Relaxed point defects in Hf3ZrO8 (P1)

Each is one defect in a periodic cell, named by the atoms that it adds and removes. Nearby atoms may have rearranged, and its site needn't be the most stable one. Unless it was free, the lattice is the bulk crystal's, which may come from another functional.

One O vacancy (Hf24O63Zr8), relaxed in r2SCAN:
95
Lattice="-0.0023 -0.0165 10.5124 10.0809 -0.0064 5.2557 -0.0317 10.1132 15.7685" pbc="T T T"
O 0.96 0.734 1.759
Zr 2.694 0.049 2.604
O 1.717 0.699 4.394
Hf 0.001 0 5.257
Hf 10.074 0 5.262
O 0.977 3.235 5.791
O 3.708 1.267 6.241
O 0.992 0.72 7.015
O 6.029 0.707 7.045
Hf 5.031 2.531 7.54
Zr 7.733 -0.008 7.89
O 1.686 3.225 8.424
O 4.05 1.256 8.924
O 9.106 1.262 8.945
O 4.055 3.796 9.129
O 1.689 0.701 9.657
O 6.735 0.696 9.676
Hf 2.679 2.528 10.169
Hf 7.716 2.527 10.181
Hf -0.014 5.062 10.51
Hf 5.02 5.056 10.521
O 6.02 3.226 11.058
O 0.999 3.25 11.055
O 3.67 1.263 11.559
O 8.707 1.258 11.561
O 3.663 3.785 11.752
O 8.702 3.784 11.751
O 5.983 0.679 12.313
O 0.966 5.779 12.28
O 6.004 5.762 12.281
Hf 5.008 2.514 12.818
Hf 10.068 2.525 12.8
Zr 7.715 -0.014 13.135
Zr 2.653 5.047 13.13
Zr 7.709 5.055 13.139
O 1.662 3.232 13.684
O 6.727 3.215 13.68
O 9.09 1.249 14.195
O 4.046 6.283 14.199
O 4.079 3.691 14.388
O 9.101 3.782 14.384
O 6.691 0.73 14.899
O 1.677 5.756 14.919
O 6.717 5.76 14.92
Hf 2.673 2.493 15.414
Hf 7.722 2.528 15.424
Hf 2.666 7.58 15.44
Hf 5.021 5.035 15.777
O 6.049 3.249 16.329
O 0.981 8.304 16.312
O 6.033 8.313 16.317
O 8.693 1.254 16.808
O 3.659 6.319 16.815
O 8.702 6.326 16.813
O 3.665 3.778 17.009
O 8.711 3.785 17.002
O 3.657 8.844 16.995
O 0.965 5.753 17.535
O 6 5.773 17.531
Hf 10.058 2.519 18.052
Hf -0.012 7.58 18.062
Hf 5.013 7.6 18.053
Hf 10.052 7.588 18.06
Zr 7.701 5.048 18.392
Zr 2.673 5.059 18.397
O 6.719 3.202 18.941
O 1.677 8.251 18.945
O 6.71 8.273 18.949
O 9.083 6.313 19.448
O 4.051 6.345 19.457
O 9.08 3.774 19.641
O 9.076 8.841 19.644
O 4.041 8.922 19.632
O 6.718 5.744 20.175
O 1.685 5.757 20.178
Hf 2.67 7.601 20.678
Hf 7.719 7.565 20.691
Hf 10.062 5.031 21.025
Hf 5.034 10.082 21.058
O 0.989 8.308 21.58
O 6.025 8.273 21.577
O 3.653 6.313 22.068
O 8.701 6.307 22.068
O 3.659 8.831 22.274
O 8.696 8.838 22.267
Hf 5.011 7.555 23.326
Zr 2.646 10.097 23.649
O 1.669 8.267 24.2
O 6.713 8.258 24.196
O 9.086 6.305 24.709
O 4.043 8.816 24.901
O 9.086 8.832 24.904
Hf 7.71 7.567 25.944
Hf 5.003 10.096 26.284
O 8.699 8.836 27.519
